Relaxed structures: Fm-3m PtIn2(110) on Cc Cu2SiS3(010)

4 cells of PtIn2(110) on 3 of Cu2SiS3(010), with [001] along [001]; the film is strained by −0.4% and −2.5% in the plane and +1.8% along its normal. The learned potential PET-MAD placed the film on the substrate, for up to three pairs of terminations. DFT then relaxed up to 6 Å on each side of the interface, with the rest of the substrate held and the rest of the film rigid, and the same atoms of each slab alone.

The interface (48 Cu, 48 In, 24 Pt, 72 S and 24 Si atoms), relaxed in r2SCAN+rVV10:
216
Lattice="6.2664 0 0 0.339 17.8969 0 0 0 48" pbc="T T F"
S 0.128 2.327 6.807
S 4.419 8.292 6.807
S 2.443 14.258 6.807
S 2.093 5.192 6.94
S 6.384 11.158 6.94
S 4.408 17.123 6.94
Cu 5.871 0.334 7.686
Si 1.754 3.282 7.654
Cu 3.896 6.299 7.686
Si 6.045 9.248 7.654
Cu 1.92 12.265 7.686
Si 4.069 15.213 7.654
S 3.193 2.322 8.824
Cu 5.479 2.967 8.789
S 1.217 8.287 8.824
Cu 3.503 8.933 8.789
S 5.507 14.253 8.824
Cu 1.527 14.898 8.789
Cu 1.22 5.957 8.915
Cu 5.51 11.923 8.915
Cu 3.534 17.889 8.915
S 5.292 5.27 9.091
S 3.316 11.236 9.091
S 1.341 17.201 9.091
Cu 2.164 2.993 10.73
Cu 0.188 8.959 10.73
Cu 4.479 14.924 10.73
Si 0.097 0.13 10.78
S 6.274 2.228 10.817
Si 4.388 6.096 10.78
S 4.298 8.194 10.817
Si 2.412 12.062 10.78
S 2.322 14.159 10.817
S 2.293 5.309 10.887
S 0.317 11.275 10.887
S 4.607 17.241 10.887
S 5.423 5.3 12.575
S 3.447 11.265 12.575
S 1.471 17.231 12.575
Si 3.218 0.141 12.674
S 3.131 2.234 12.669
Cu 5.28 2.99 12.705
Si 1.243 6.106 12.674
S 1.156 8.199 12.669
Cu 3.304 8.956 12.705
Si 5.533 12.072 12.674
S 5.446 14.165 12.669
Cu 1.328 14.921 12.705
Cu 6.254 0.014 14.446
S 2.131 5.275 14.379
Cu 4.278 5.98 14.446
S 6.422 11.241 14.379
Cu 2.302 11.946 14.446
S 4.446 17.206 14.379
S 6.252 2.292 14.627
Cu 2.133 2.997 14.56
S 4.276 8.258 14.627
Cu 6.423 8.963 14.56
S 2.3 14.223 14.627
Cu 4.447 14.928 14.56
Cu 3.134 0.007 16.301
Si 5.364 3.124 16.333
S 5.277 5.216 16.338
Cu 1.159 5.973 16.301
Si 3.388 9.089 16.333
S 3.301 11.182 16.338
Cu 5.449 11.938 16.301
Si 1.412 15.055 16.333
S 1.325 17.148 16.338
S 3.277 2.317 16.431
S 1.302 8.283 16.431
S 5.592 14.248 16.431
S 0.144 2.317 18.109
S 4.435 8.283 18.109
S 2.459 14.248 18.109
Cu 0.001 0.007 18.238
Si 2.231 3.124 18.207
S 2.143 5.216 18.202
Cu 4.292 5.973 18.238
Si 0.255 9.089 18.207
S 6.434 11.182 18.202
Cu 2.316 11.938 18.238
Si 4.545 15.055 18.207
S 4.458 17.148 18.202
S 3.119 2.292 19.913
S 1.143 8.258 19.913
S 5.434 14.223 19.913
Cu 5.266 2.997 19.979
Cu 3.29 8.963 19.979
Cu 1.314 14.928 19.979
Cu 3.12 0.014 20.094
Cu 1.145 5.98 20.094
Cu 5.435 11.946 20.094
S 5.264 5.275 20.16
S 3.288 11.241 20.16
S 1.313 17.206 20.16
Cu 2.146 2.99 21.835
Cu 0.171 8.956 21.835
Cu 4.461 14.921 21.835
Si 0.085 0.141 21.866
S 6.264 2.234 21.871
Si 4.376 6.106 21.866
S 4.289 8.199 21.871
Si 2.4 12.072 21.866
S 2.313 14.165 21.871
S 2.289 5.3 21.964
S 0.314 11.265 21.964
S 4.604 17.231 21.964
S 5.418 5.271 23.615
Si 3.22 0.168 23.723
S 3.149 2.259 23.728
Si 1.232 6.098 23.747
S 1.15 8.193 23.722
Cu 3.262 8.997 23.717
S 3.454 11.278 23.653
S 5.473 14.164 23.698
S 1.461 17.265 23.684
Cu 5.316 2.954 23.821
Si 5.554 12.067 23.77
Cu 1.351 14.951 23.788
Cu 4.146 6.09 25.307
Cu 4.272 14.995 25.405
S 4.488 17.238 25.412
S 2.063 5.246 25.475
S 6.423 11.267 25.521
Cu 2.136 2.937 25.637
S 4.32 8.305 25.562
Cu 0.188 8.986 25.622
Cu 2.359 11.873 25.602
Cu 0.029 0.124 25.658
S 2.237 14.14 25.702
S 6.236 2.401 25.818
Cu 2.813 0.27 26.949
S 4.973 5.456 27.306
Cu 0.903 6.025 27.321
S 5.318 14.453 27.342
S 1.319 8.304 27.441
Si 3.45 8.78 27.439
S 3.447 10.995 27.412
Cu 5.417 12.209 27.407
S 3.311 2.387 27.518
Si 5.348 3.346 27.532
Si 1.218 14.725 27.477
S 1.315 17.021 27.47
Pt 0.274 4.103 29.439
In 4.627 7.303 29.404
Pt 0.735 13.376 29.491
Pt 0.617 8.801 29.741
In 2.174 11.096 29.691
In 1.963 2.059 29.779
In 5.449 11.104 29.825
In 5.319 15.609 29.801
Pt 0.784 17.654 29.793
In 5.125 1.864 29.91
In 1.753 6.308 29.858
In 2.362 15.473 29.907
In 5.16 4.382 31.877
Pt 3.592 6.582 31.87
Pt 3.751 11.048 31.915
Pt 3.529 2.11 32.019
In 1.964 4.305 32.029
In 5.328 8.774 32.008
In 2.116 8.852 32.014
In 2.185 13.258 32.026
In 5.419 13.278 31.96
Pt 3.84 15.49 32.112
In 5.467 17.726 32.103
In 2.274 17.76 32.09
In 5.143 6.595 34.227
In 1.984 2.102 34.309
In 5.089 2.131 34.28
Pt 0.419 4.355 34.284
In 2.09 6.553 34.255
Pt 0.549 8.793 34.315
In 2.195 11.004 34.267
In 5.261 11.044 34.254
Pt 0.628 13.248 34.299
In 2.246 15.487 34.335
In 5.388 15.522 34.346
Pt 0.73 17.77 34.349
Pt 3.551 2.091 36.583
In 2.004 4.346 36.582
In 5.182 4.311 36.583
Pt 3.636 6.566 36.583
In 2.089 8.82 36.582
In 5.266 8.785 36.583
Pt 3.721 11.04 36.583
In 2.174 13.295 36.582
In 5.351 13.259 36.583
Pt 3.805 15.514 36.583
In 5.436 17.734 36.583
In 2.259 17.769 36.582
In 1.996 2.071 38.858
In 5.11 2.107 38.855
Pt 0.463 4.326 38.883
In 2.081 6.546 38.858
In 5.195 6.582 38.855
Pt 0.547 8.8 38.883
In 2.165 11.02 38.858
In 5.28 11.056 38.855
Pt 0.632 13.274 38.883
In 2.25 15.494 38.858
In 5.364 15.53 38.855
Pt 0.717 17.748 38.883
Pt 3.552 2.088 41.065
Pt 3.637 6.562 41.065
Pt 3.721 11.036 41.065
Pt 3.806 15.51 41.065
In 2.035 4.349 41.212
In 5.152 4.301 41.206
In 2.12 8.823 41.212
In 5.237 8.775 41.206
In 5.322 13.249 41.206
In 2.205 13.297 41.212
In 5.406 17.723 41.206
In 2.289 17.772 41.212

The strained slab of Fm-3m PtIn2(110) alone (48 In and 24 Pt atoms), relaxed in r2SCAN+rVV10:
72
Lattice="6.2664 0 0 0.339 17.8969 0 0 0 25.6" pbc="T T F"
In 1.97 2.07 7.04
In 5.118 2.118 7.032
In 2.054 6.544 7.039
In 5.202 6.593 7.029
In 2.138 11.02 7.039
In 5.288 11.067 7.033
In 2.224 15.494 7.039
In 5.372 15.542 7.033
Pt 0.454 4.331 7.18
Pt 0.539 8.806 7.181
Pt 0.623 13.281 7.181
Pt 0.708 17.755 7.181
Pt 3.547 2.095 9.364
In 5.165 4.316 9.386
In 2.013 4.351 9.389
Pt 3.632 6.57 9.364
In 2.098 8.825 9.39
In 5.25 8.789 9.386
Pt 3.716 11.043 9.364
In 2.182 13.3 9.389
In 5.334 13.263 9.386
Pt 3.8 15.518 9.365
In 5.419 17.738 9.388
In 2.267 17.774 9.39
In 1.995 2.08 11.66
In 5.096 2.116 11.66
Pt 0.454 4.333 11.664
In 2.08 6.554 11.66
In 5.18 6.589 11.66
Pt 0.538 8.807 11.665
In 2.164 11.029 11.661
In 5.265 11.063 11.66
Pt 0.622 13.281 11.664
In 2.249 15.503 11.661
In 5.35 15.538 11.66
Pt 0.708 17.756 11.665
Pt 3.544 2.098 13.941
In 5.175 4.318 13.941
In 1.998 4.353 13.94
Pt 3.629 6.572 13.941
In 2.083 8.827 13.94
In 5.26 8.792 13.941
Pt 3.714 11.047 13.941
In 2.167 13.301 13.94
In 5.345 13.266 13.941
Pt 3.799 15.521 13.941
In 5.429 17.74 13.941
In 2.252 17.776 13.94
In 1.989 2.078 16.216
In 5.104 2.114 16.213
Pt 0.456 4.332 16.242
In 2.074 6.552 16.216
In 5.188 6.588 16.213
Pt 0.541 8.807 16.242
In 2.159 11.027 16.216
In 5.273 11.063 16.213
Pt 0.625 13.281 16.242
In 2.244 15.501 16.216
In 5.358 15.537 16.213
Pt 0.71 17.755 16.242
Pt 3.545 2.094 18.423
Pt 3.63 6.569 18.423
Pt 3.715 11.043 18.423
Pt 3.8 15.517 18.423
In 5.146 4.307 18.564
In 2.029 4.356 18.571
In 2.113 8.83 18.571
In 5.23 8.781 18.564
In 2.198 13.304 18.571
In 5.315 13.256 18.564
In 5.4 17.73 18.564
In 2.283 17.778 18.571
